Relaxed structures: Cmc21 Ge2ON2(100) on R-3 CaPdF6(01-12)

1 cell of Ge2ON2(100) on 1 of CaPdF6(01-12), with [001] along [2-1-10]; the film is strained by −0.7% and −1.0% in the plane and +0.6% along its normal. The learned potential PET-MAD placed the film on the substrate, for up to three pairs of terminations. DFT then relaxed up to 6 Å on each side of the interface, with the rest of the substrate held and the rest of the film rigid, and the same atoms of each slab alone.

The interface (5 Ca, 30 F, 16 Ge, 16 N, 8 O and 5 Pd atoms), relaxed in r2SCAN+rVV10:
80
Lattice="5.058 0 0 0 5.7043 0 0 0 51.2" pbc="T T F"
F 3.435 5.679 6.814
F 1.038 0.579 7.832
F 1.858 3.657 7.806
Pd 2.579 5.327 8.448
Ca 0.094 2.443 8.575
F 3.281 1.287 9.091
F 4.114 4.363 9.059
F 1.732 4.961 10.162
F 0.887 2.137 10.605
F 4.367 0.155 11.649
F 3.529 2.762 11.6
Pd 0 1.829 12.272
Ca 2.529 4.681 12.272
F 1.544 0.909 12.932
F 0.689 3.507 12.884
F 4.203 1.52 13.957
F 3.384 4.38 14.351
F 1.84 2.394 15.423
F 0.985 4.991 15.375
Ca 0 1.219 16.035
Pd 2.529 4.071 16.035
F 3.218 0.045 16.647
F 4.073 3.152 16.695
F 1.674 3.762 17.72
F 0.855 0.919 18.113
F 3.514 1.529 19.138
F 4.369 4.636 19.186
Pd 5.057 0.606 19.797
Ca 2.523 3.461 19.793
F 0.704 2.271 20.417
F 1.532 5.385 20.469
F 4.219 0.295 21.476
F 3.46 3.161 21.843
F 1.155 3.723 22.969
F 2.107 1.161 23.056
Ca 0.212 0.022 23.523
Pd 2.764 2.881 23.585
F 3.367 4.594 24.132
F 4.377 2.046 24.167
F 2.163 2.553 25.483
O 0.392 5.435 25.644
Ge 4.777 4.928 27.098
Ge 2.16 3.131 27.24
N 2.973 4.718 27.434
N 0.404 3.25 27.507
N 2.962 1.837 28.206
N 0.384 0.346 28.436
Ge 2.185 0.217 28.577
Ge 4.732 2.01 28.61
O 0.049 2.609 30.223
O 2.671 5.457 30.209
Ge 2.168 0.248 31.82
Ge 4.697 2.033 31.82
N 0.381 0.388 32.108
N 2.91 1.893 32.108
N 0.38 3.239 32.975
N 2.911 4.745 32.97
Ge 2.168 3.101 33.258
Ge 4.697 4.885 33.262
O 2.629 2.591 34.879
O 0.098 5.4 34.88
Ge 2.168 3.101 36.499
Ge 4.697 4.885 36.499
N 0.381 3.24 36.787
N 2.91 4.745 36.786
N 2.911 1.893 37.648
N 0.38 0.387 37.654
Ge 2.168 0.249 37.937
Ge 4.697 2.033 37.94
O 0.086 2.549 39.561
O 2.571 5.407 39.56
Ge 2.199 0.294 41.173
Ge 4.67 2.046 41.177
N 2.888 1.945 41.412
N 0.42 0.441 41.539
Ge 4.649 4.769 42.246
N 0.428 3.235 42.303
N 2.904 4.742 42.303
Ge 2.221 3.019 42.836
O 2.605 2.58 44.366

The strained slab of Cmc21 Ge2ON2(100) alone (16 Ge, 16 N and 8 O atoms), relaxed in r2SCAN+rVV10:
40
Lattice="5.058 0 0 0 5.7043 0 0 0 32" pbc="T T F"
O 0.157 5.46 6.58
Ge 4.755 4.929 8.058
Ge 2.121 3.148 8.596
N 0.374 3.196 8.582
N 2.966 4.682 8.595
N 2.953 1.783 9.344
N 0.358 0.275 9.523
Ge 2.145 0.174 9.707
Ge 4.734 1.937 9.714
O 0.05 2.554 11.322
O 2.653 5.415 11.328
Ge 2.171 0.218 12.941
Ge 4.699 2.003 12.941
N 0.383 0.357 13.229
N 2.913 1.863 13.228
N 0.383 3.209 14.096
N 2.914 4.714 14.09
Ge 2.17 3.07 14.379
Ge 4.7 4.854 14.382
O 2.632 2.56 15.999
O 0.1 5.369 16.001
Ge 2.171 3.07 17.619
Ge 4.699 4.855 17.619
N 0.383 3.209 17.907
N 2.913 4.715 17.907
N 0.383 0.356 18.774
N 2.914 1.862 18.769
Ge 2.17 0.218 19.058
Ge 4.7 2.002 19.061
O 0.089 2.519 20.681
O 2.574 5.377 20.68
Ge 2.201 0.263 22.294
Ge 4.672 2.016 22.297
N 2.89 1.914 22.533
N 0.423 0.41 22.659
N 0.43 3.204 23.423
N 2.906 4.711 23.424
Ge 4.651 4.738 23.366
Ge 2.224 2.988 23.957
O 2.608 2.549 25.487
